Relaxed surfaces of PdNi2Co3 (C2/m)

Miller indices refer to the conventional cell with roughly a = 4.4 Å, b = 7.6 Å, c = 8.4 Å, beta = 100.0°. A slab's termination, or an adsorbate's site, needn't be the most stable one. Unless it was free, the lattice is the bulk crystal's, which may come from another functional.

A (001) slab (12 Co, 8 Ni and 4 Pd atoms, net moment 27.9 μB), relaxed in RPBE:
24
Lattice="4.4474 0 0 2.2237 3.8648 0 0 0 28.9279" pbc="T T F"
Pd 3.671 0 7.064
Ni 1.447 1.29 7.246
Ni 3.671 2.575 7.246
Co 2.18 0 9.262
Co 4.411 1.292 9.265
Co 2.187 2.572 9.265
Co 0.736 0 11.246
Co 2.905 1.316 11.247
Co 5.129 2.548 11.247
Ni 1.434 1.304 13.344
Ni 3.658 2.561 13.344
Pd 3.681 0 13.369
Pd 2.09 0 15.558
Ni 4.336 1.304 15.584
Ni 2.112 2.561 15.584
Co 0.587 0 17.682
Co 2.865 1.316 17.681
Co 5.089 2.548 17.681
Co 3.59 0 19.666
Co 1.36 1.292 19.663
Co 3.584 2.572 19.663
Ni 4.323 1.29 21.681
Ni 2.1 2.575 21.681
Pd 2.099 0 21.864

A (001) slab with O added as an adsorbate (36 Co, 24 Ni, 1 O and 12 Pd atoms, net moment 84.1 μB), relaxed in RPBE with the first 36 atoms held:
73
Lattice="6.6711 3.8648 0 -6.6711 3.8648 0 0 0 28.9279" pbc="T T F"
Pd -3 3.865 5.814
Pd 1.448 3.865 5.814
Pd 5.895 3.865 5.814
Ni 1.447 1.29 5.996
Ni -0.777 2.575 5.996
Ni 3.671 2.575 5.996
Ni -0.777 5.155 5.996
Ni 3.671 5.155 5.996
Ni 1.447 6.44 5.996
Co -0.037 1.292 8.015
Co -2.261 2.572 8.015
Co 2.187 2.572 8.015
Co -4.491 3.865 8.012
Co -0.044 3.865 8.012
Co 4.404 3.865 8.012
Co -2.261 5.157 8.015
Co 2.187 5.157 8.015
Co -0.037 6.437 8.015
Co -1.542 1.316 9.997
Co -3.766 2.548 9.997
Co 0.681 2.548 9.997
Co -5.935 3.865 9.996
Co -1.488 3.865 9.996
Co 2.96 3.865 9.996
Co -3.766 5.181 9.997
Co 0.681 5.181 9.997
Co -1.542 6.413 9.997
Ni 1.434 1.304 12.094
Ni -0.789 2.561 12.094
Ni 3.658 2.561 12.094
Pd -2.99 3.865 12.119
Pd 1.457 3.865 12.119
Pd 5.904 3.865 12.119
Ni -0.789 5.169 12.094
Ni 3.658 5.169 12.094
Ni 1.434 6.426 12.094
Ni -0.113 1.305 14.333
Ni -2.336 2.563 14.333
Ni 2.112 2.562 14.332
Pd -4.582 3.867 14.307
Pd -0.135 3.866 14.31
Pd 4.312 3.866 14.306
Ni -2.337 5.17 14.332
Ni 2.11 5.171 14.335
Ni -0.112 6.427 14.335
Co -1.584 1.319 16.426
Co 0.645 2.545 16.431
Co -3.808 2.557 16.434
Co -6.081 3.871 16.435
Co -1.646 3.869 16.432
Co 2.809 3.863 16.43
Co -3.808 5.182 16.431
Co 0.641 5.186 16.428
Co -1.588 6.415 16.429
Co 1.367 1.301 18.42
Co -0.864 2.58 18.398
Co 3.579 2.573 18.396
Co -3.084 3.88 18.424
Co 1.357 3.87 18.413
Co 5.806 3.86 18.406
Co -0.862 5.156 18.41
Co 3.576 5.152 18.403
Co 1.358 6.443 18.42
Ni -0.154 1.292 20.409
Ni -2.339 2.553 20.409
Ni 2.091 5.159 20.41
Ni -0.124 6.438 20.409
Ni 2.089 2.588 20.524
Ni -2.339 5.157 20.525
Pd -0.13 3.863 20.58
Pd 4.336 3.896 20.608
Pd -4.599 3.824 20.678
O -3.667 5.448 21.751

A (001) slab with O added as an adsorbate (36 Co, 24 Ni, 1 O and 12 Pd atoms, net moment 84.3 μB), relaxed in RPBE with the first 36 atoms held:
73
Lattice="6.6711 3.8648 0 -6.6711 3.8648 0 0 0 28.9279" pbc="T T F"
Pd -3 3.865 5.814
Pd 1.448 3.865 5.814
Pd 5.895 3.865 5.814
Ni 1.447 1.29 5.996
Ni -0.777 2.575 5.996
Ni 3.671 2.575 5.996
Ni -0.777 5.155 5.996
Ni 3.671 5.155 5.996
Ni 1.447 6.44 5.996
Co -0.037 1.292 8.015
Co -2.261 2.572 8.015
Co 2.187 2.572 8.015
Co -4.491 3.865 8.012
Co -0.044 3.865 8.012
Co 4.404 3.865 8.012
Co -2.261 5.157 8.015
Co 2.187 5.157 8.015
Co -0.037 6.437 8.015
Co -1.542 1.316 9.997
Co -3.766 2.548 9.997
Co 0.681 2.548 9.997
Co -5.935 3.865 9.996
Co -1.488 3.865 9.996
Co 2.96 3.865 9.996
Co -3.766 5.181 9.997
Co 0.681 5.181 9.997
Co -1.542 6.413 9.997
Ni 1.434 1.304 12.094
Ni -0.789 2.561 12.094
Ni 3.658 2.561 12.094
Pd -2.99 3.865 12.119
Pd 1.457 3.865 12.119
Pd 5.904 3.865 12.119
Ni -0.789 5.169 12.094
Ni 3.658 5.169 12.094
Ni 1.434 6.426 12.094
Ni -0.108 1.306 14.331
Ni -2.333 2.562 14.333
Ni 2.115 2.562 14.331
Pd -4.579 3.866 14.306
Pd -0.132 3.866 14.31
Pd 4.316 3.866 14.309
Ni -2.332 5.17 14.333
Ni 2.115 5.17 14.332
Ni -0.109 6.426 14.334
Co -1.575 1.321 16.43
Co -3.803 2.55 16.427
Co 0.643 2.552 16.429
Co -6.081 3.865 16.428
Co -1.634 3.865 16.435
Co 2.809 3.864 16.431
Co -3.801 5.181 16.426
Co 0.646 5.182 16.433
Co -1.577 6.41 16.425
Co 1.366 1.291 18.373
Co -0.847 2.563 18.424
Co 3.584 2.576 18.409
Co 1.374 3.849 18.427
Co -3.096 3.874 18.422
Co 5.818 3.871 18.412
Co -0.856 5.152 18.411
Co 3.588 5.157 18.391
Co 1.367 6.46 18.418
Ni -2.362 2.582 20.41
Ni -2.322 5.163 20.409
Ni 2.112 5.176 20.41
Ni -0.133 6.428 20.409
Ni -0.153 1.292 20.512
Ni 2.125 2.608 20.513
Pd -0.136 3.899 20.611
Pd 4.325 3.876 20.578
Pd -4.549 3.838 20.688
O 1.165 1.639 21.729
